Relaxed crystal structures

Sc2CoSb2 (Pn-3m), relaxed in r2SCAN:
{"group": "Pn-3m", "origin": 2, "cell": {"a": 6.046}, "sites": [["Co", "2a", 0.25, 0.25, 0.25], ["Sb", "4b", 0, 0, 0], ["Sc", "4c", 0.5, 0.5, 0.5]]}

Sc2NiSb2 (Pn-3m), relaxed in r2SCAN:
{"group": "Pn-3m", "origin": 2, "cell": {"a": 6.03}, "sites": [["Ni", "2a", 0.25, 0.25, 0.25], ["Sb", "4b", 0, 0, 0], ["Sc", "4c", 0.5, 0.5, 0.5]]}

Zr2CoSb2 (Pn-3m), relaxed in r2SCAN:
{"group": "Pn-3m", "origin": 2, "cell": {"a": 6.009}, "sites": [["Co", "2a", 0.25, 0.25, 0.25], ["Sb", "4b", 0, 0, 0], ["Zr", "4c", 0.5, 0.5, 0.5]]}

LiCo2Sb6 (R-3), relaxed in r2SCAN:
{"group": "R-3", "cell": {"a": 12.959, "c": 7.944}, "sites": [["Li", "6c", 0, 0, 0.1626], ["Co", "3b", 0, 0, 0.5], ["Co", "9d", 0.5, 0, 0.5], ["Sb", "18f", 0.1728, 0.9946, 0.3408], ["Sb", "18f", 0.0556, 0.7904, 0.1117]]}

Co2Sb5Te (C2/m), relaxed in r2SCAN:
{"group": "I2/m", "cell": {"a": 9.123, "b": 9.107, "c": 9.143, "beta": 90.26}, "sites": [["Co", "4f", 0.25, 0.25, 0.75], ["Co", "4e", 0.25, 0.25, 0.25], ["Te", "4i", 0.1552, 0, 0.3314], ["Sb", "4i", 0.8365, 0, 0.3223], ["Sb", "8j", -0.0012, 0.3353, 0.1579], ["Sb", "8j", 0.3358, 0.1581, -0.0006]]}

LuCoSb (F-43m), relaxed in r2SCAN:
{"group": "F-43m", "cell": {"a": 6.257}, "sites": [["Lu", "4a", 0, 0, 0], ["Sb", "4b", 0.5, 0.5, 0.5], ["Co", "4c", 0.25, 0.25, 0.25]]}

Zr5Co4Sb5 (I-4m2), relaxed in r2SCAN:
{"group": "I-4m2", "cell": {"a": 4.259, "c": 30.308}, "sites": [["Co", "4e", 0, 0, 0.1998], ["Co", "4e", 0, 0, 0.4001], ["Zr", "4f", 0, 0.5, 0.0465], ["Sb", "4f", 0, 0.5, 0.9498], ["Zr", "4f", 0, 0.5, 0.8499], ["Sb", "4f", 0, 0.5, 0.1492], ["Zr", "2c", 0, 0.5, 0.25], ["Sb", "2d", 0, 0.5, 0.75]]}
